Relaxed structures from a DFT study of a free-standing (001) film of 6 cation layers cut from tetragonal (P42/nmc) ZrO2; indexed on a 3.6 × 3.6 × 5.2 Å cell, with 1 H2O taken up on each face per 26 Å² cell

They can include metastable forms, forms that only their symmetry keeps from distorting, and reference structures, such as a clean host or a free molecule. Many lattices were held, and may come from another functional. Learned potentials proposed many of the starting structures, and made any amorphous part.

A film (4 H, 26 O and 12 Zr atoms), relaxed in r2SCAN+rVV10:
42
Lattice="5.0837 0 0 0 5.0837 0 0 0 30.9" pbc="T T F"
H 0.478 4.67 7.021
H 2.968 2.881 7.625
O 1.079 4.153 7.558
O 1.69 1.627 7.803
O 3.657 3.513 7.936
Zr 2.523 0.134 8.762
Zr 0.317 2.66 8.896
O 4.313 0.9 9.336
O 1.6 3.902 10.075
O 1.533 1.368 10.364
O 4.242 3.452 10.675
Zr 0.166 0.105 11.303
Zr 2.58 2.707 11.631
O 3.619 0.917 12.166
O 1.206 3.981 12.663
O 1.239 1.438 12.97
O 3.624 3.488 13.343
Zr 2.592 0.168 13.967
Zr 0.191 2.719 14.265
O 4.224 0.99 14.876
O 1.544 3.973 15.277
O 1.572 1.422 15.596
O 4.165 3.596 15.965
Zr 0.225 0.145 16.604
Zr 2.595 2.701 16.91
O 3.959 1.28 17.627
O 1.105 3.79 17.868
O 1.381 1.24 18.23
O 3.518 3.659 18.659
Zr 5.008 2.363 19.249
Zr 2.255 4.945 19.571
O 3.564 1.32 20.373
O 0.734 3.875 20.412
O 1.009 1.285 20.812
O 3.161 4.079 21.532
Zr 4.864 0.078 22.02
Zr 2.298 2.32 22.067
O 3.809 1.493 23.003
O 0.667 3.457 23.039
O 1.266 0.894 23.341
H 0.044 2.766 23.349
H 1.8 0.308 23.879

A film (4 H, 26 O and 12 Zr atoms), relaxed in r2SCAN+rVV10:
42
Lattice="5.0837 0 0 0 5.0837 0 0 0 30.8" pbc="T T F"
H 4.582 0.402 7.004
O 4.062 1.005 7.537
H 2.788 2.894 7.607
O 1.537 1.616 7.772
O 3.42 3.582 7.922
Zr 0.048 2.449 8.736
Zr 2.569 0.246 8.874
O 0.801 4.245 9.307
O 3.818 1.529 10.058
O 1.285 1.46 10.324
O 3.343 4.178 10.667
Zr 0.022 0.094 11.272
Zr 2.613 2.505 11.608
O 0.79 3.515 12.114
O 3.886 1.116 12.651
O 1.342 1.142 12.909
O 3.345 3.517 13.356
Zr 0.077 2.495 13.923
Zr 2.616 0.125 14.24
O 0.802 4.191 14.785
O 3.883 1.495 15.276
O 1.341 1.495 15.524
O 3.344 4.191 16.015
Zr 0.075 0.126 16.561
Zr 2.62 2.495 16.878
O 0.804 3.517 17.445
O 3.884 1.143 17.892
O 1.345 1.117 18.149
O 3.333 3.516 18.687
Zr 0.073 2.506 19.193
Zr 2.565 0.095 19.529
O 0.803 4.179 20.134
O 3.828 1.461 20.476
O 1.278 1.53 20.743
O 3.344 4.246 21.494
Zr 0.028 0.247 21.926
Zr 2.591 2.45 22.065
O 0.88 3.583 22.879
O 4.08 1.617 23.029
H 0.248 2.896 23.194
O 1.522 1.007 23.263
H 2.042 0.403 23.796
